Relaxed surfaces of Ti2Si2O7 (C2/m)

Miller indices refer to the conventional cell with roughly a = 6.4 Å, b = 8.3 Å, c = 4.7 Å, beta = 102.0°. A slab's termination, or an adsorbate's site, needn't be the most stable one. Unless it was free, the lattice is the bulk crystal's, which may come from another functional.

A (110) slab with OH added as an adsorbate (1 H, 29 O, 8 Si and 8 Ti atoms, net moment 1 μB), relaxed in r2SCAN with the first 22 atoms held:
46
Lattice="3.8484 5.1551 0 -5.4194 5.1551 0 0 0 23.7718" pbc="T T F"
O -3.232 3.369 6.032
O 1.402 3.369 6.032
O -1.547 5.672 6.252
O 3.087 5.672 6.252
Ti 0.053 2.2 6.691
Ti -0.732 7.355 6.691
Si -2.311 4.393 6.916
Si 2.323 4.393 6.916
O -1.214 3.429 7.69
O -1.999 8.584 7.69
O -3.327 4.998 8.033
O 1.307 4.998 8.033
O 0.635 1.969 8.587
O -0.151 7.124 8.587
Si -3.844 5.942 9.221
Si 0.79 5.942 9.221
Ti -0.665 3.12 9.679
Ti -1.451 8.275 9.679
O -2.569 6.573 9.992
O 2.065 6.573 9.992
O -4.764 4.975 10.161
O -0.13 4.975 10.161
O -2.088 3.827 10.934
O 2.526 3.877 11.06
O 0.344 2.246 11.258
O -0.464 7.406 11.269
Ti -1.525 5.697 11.596
Ti 3.067 5.72 11.592
Si -3.005 2.932 11.935
Si 1.557 2.991 12.014
O 1.773 6.942 12.653
O -2.935 7.032 12.777
O -3.486 4.1 12.925
O 0.945 4.056 13.04
O -0.226 0.237 13.635
O -1.118 5.492 13.564
Si -4.399 4.461 14.224
Si 0.007 4.521 14.29
Ti -1.55 1.503 14.545
Ti -2.39 6.862 14.573
O -1.043 8.175 14.786
O -0.727 3.206 14.93
O -3.448 5.383 15.155
O 0.919 5.537 15.182
O 1.953 2.807 15.535
H 1.108 2.482 15.865

A (110) slab with OH added as an adsorbate (1 H, 29 O, 8 Si and 8 Ti atoms, net moment 1 μB), relaxed in r2SCAN with the first 22 atoms held:
46
Lattice="3.8484 5.1551 0 -5.4194 5.1551 0 0 0 23.7718" pbc="T T F"
O -3.232 3.369 6.032
O 1.402 3.369 6.032
O -1.547 5.672 6.252
O 3.087 5.672 6.252
Ti 0.053 2.2 6.691
Ti -0.732 7.355 6.691
Si -2.311 4.393 6.916
Si 2.323 4.393 6.916
O -1.214 3.429 7.69
O -1.999 8.584 7.69
O -3.327 4.998 8.033
O 1.307 4.998 8.033
O 0.635 1.969 8.587
O -0.151 7.124 8.587
Si -3.844 5.942 9.221
Si 0.79 5.942 9.221
Ti -0.665 3.12 9.679
Ti -1.451 8.275 9.679
O -2.569 6.573 9.992
O 2.065 6.573 9.992
O -4.764 4.975 10.161
O -0.13 4.975 10.161
O 2.551 3.818 11.1
O -2.098 3.863 11.118
O 0.354 2.237 11.274
O -0.441 7.406 11.283
Ti -1.594 5.73 11.606
Ti 3.068 5.69 11.557
Si -3.007 2.876 12.046
Si 1.632 2.859 12.062
O -2.861 6.845 12.738
O 1.782 6.852 12.671
O 1.073 3.876 13.175
O -3.502 3.803 13.258
O 3.608 5.374 13.49
O -1.003 5.421 13.665
Si -4.595 4.413 14.285
Si 0.138 4.425 14.38
Ti -1.425 1.465 14.542
Ti -2.175 6.483 14.783
O -1.558 8.299 14.905
O -0.6 3.122 15.013
O 1.116 5.424 15.236
O -3.731 5.499 15.16
O -1.374 5.95 16.297
H -0.464 6.166 16.537

A (110) slab (28 O, 8 Si and 8 Ti atoms), relaxed in r2SCAN with the first 22 atoms held:
44
Lattice="3.8484 5.1551 0 -5.4194 5.1551 0 0 0 23.7718" pbc="T T F"
O -3.232 3.369 6.032
O 1.402 3.369 6.032
O -1.547 5.672 6.252
O 3.087 5.672 6.252
Ti 0.053 2.2 6.691
Ti -0.732 7.355 6.691
Si -2.311 4.393 6.916
Si 2.323 4.393 6.916
O -1.214 3.429 7.69
O -1.999 8.584 7.69
O -3.327 4.998 8.033
O 1.307 4.998 8.033
O 0.635 1.969 8.587
O -0.151 7.124 8.587
Si -3.844 5.942 9.221
Si 0.79 5.942 9.221
Ti -0.665 3.12 9.679
Ti -1.451 8.275 9.679
O -2.569 6.573 9.992
O 2.065 6.573 9.992
O -4.764 4.975 10.161
O -0.13 4.975 10.161
O -2.102 3.849 11.112
O 2.536 3.845 11.105
O 0.338 2.25 11.277
O -0.446 7.404 11.279
Ti -1.566 5.703 11.592
Ti 3.071 5.703 11.59
Si 1.615 2.882 12.047
Si -3.019 2.88 12.051
O -2.867 6.854 12.683
O 1.772 6.854 12.683
O -3.537 3.82 13.242
O 1.099 3.831 13.232
O -0.23 0.235 13.576
O -1.017 5.395 13.583
Si -4.555 4.427 14.355
Si 0.085 4.432 14.352
Ti -1.492 1.468 14.578
Ti -2.288 6.623 14.58
O -0.674 3.15 15.016
O -1.475 8.306 15.019
O -3.638 5.453 15.239
O 1.006 5.455 15.236
